Relaxed crystal structures

VBO3 (R-3c), relaxed in r2SCAN+U+rVV10:
{"group": "R-3c", "cell": {"a": 4.622, "c": 14.478}, "sites": [["V", "6b", 0, 0, 0], ["B", "6a", 0, 0, 0.25], ["O", "18e", 0.298, 0, 0.25]]}

LaVO3 (C2/c), relaxed in r2SCAN+U+rVV10:
{"group": "I2/a", "cell": {"a": 5.514, "b": 5.635, "c": 7.716, "beta": 91.33}, "sites": [["La", "4e", 0.25, 0.2511, 0], ["V", "4c", 0.75, 0.25, 0.25], ["O", "4e", 0.25, 0.6873, 0], ["O", "8f", 0.0358, 0.044, 0.2208]]}

RbVO2 (I-42d), relaxed in r2SCAN+U+rVV10:
{"group": "I-42d", "cell": {"a": 5.93, "c": 7.573}, "sites": [["V", "4a", 0, 0, 0], ["Rb", "4b", 0, 0, 0.5], ["O", "8d", 0.1189, 0.25, 0.125]]}

CsVO2 (I-42d), relaxed in r2SCAN+U+rVV10:
{"group": "I-42d", "cell": {"a": 6.056, "c": 8.012}, "sites": [["V", "4a", 0, 0, 0], ["Cs", "4b", 0, 0, 0.5], ["O", "8d", 0.0899, 0.25, 0.125]]}

GaV3O6 (P1), relaxed in r2SCAN+U+rVV10:
{"group": "P1", "cell": {"a": 5.016, "b": 5.021, "c": 5.389, "alpha": 117.26, "beta": 90.67, "gamma": 119.51}, "sites": [["Ga", "1a", 0, 0, 0], ["V", "1a", 0.295, 0.5854, 0.8772], ["V", "1a", 0.4968, 0.9934, 0.4879], ["V", "1a", 0.7915, 0.5854, 0.3848], ["O", "1a", 0.0949, 0.7904, 0.1792], ["O", "1a", 0.193, 0.79, 0.6833], ["O", "1a", 0.3858, 0.4741, 0.1788], ["O", "1a", 0.5875, 0.4865, 0.6928], ["O", "1a", 0.7082, 0.0996, 0.1827], ["O", "1a", 0.8902, 0.0875, 0.677]]}

ScVO3 (Cc), relaxed in r2SCAN+U+rVV10:
{"group": "Cc", "cell": {"a": 8.919, "b": 5.226, "c": 5.534, "beta": 123.33}, "sites": [["Sc", "4a", 0, 0.25, 0], ["V", "4a", 0.2055, 0.2488, 0.6256], ["O", "4a", 0.1174, 0.0556, 0.8257], ["O", "4a", 0.2524, 0.4108, 0.3387], ["O", "4a", 0.4526, 0.1169, 0.8314]]}

ScVO3 (P63mc), relaxed in r2SCAN+U+rVV10:
{"group": "P6_3mc", "cell": {"a": 3.283, "c": 12.025}, "sites": [["Sc", "2a", 0, 0, 0], ["V", "2b", "1/3", "2/3", 0.2486], ["O", "2a", 0, 0, 0.2376], ["O", "2b", "1/3", "2/3", 0.0764], ["O", "2b", "1/3", "2/3", 0.4114]]}
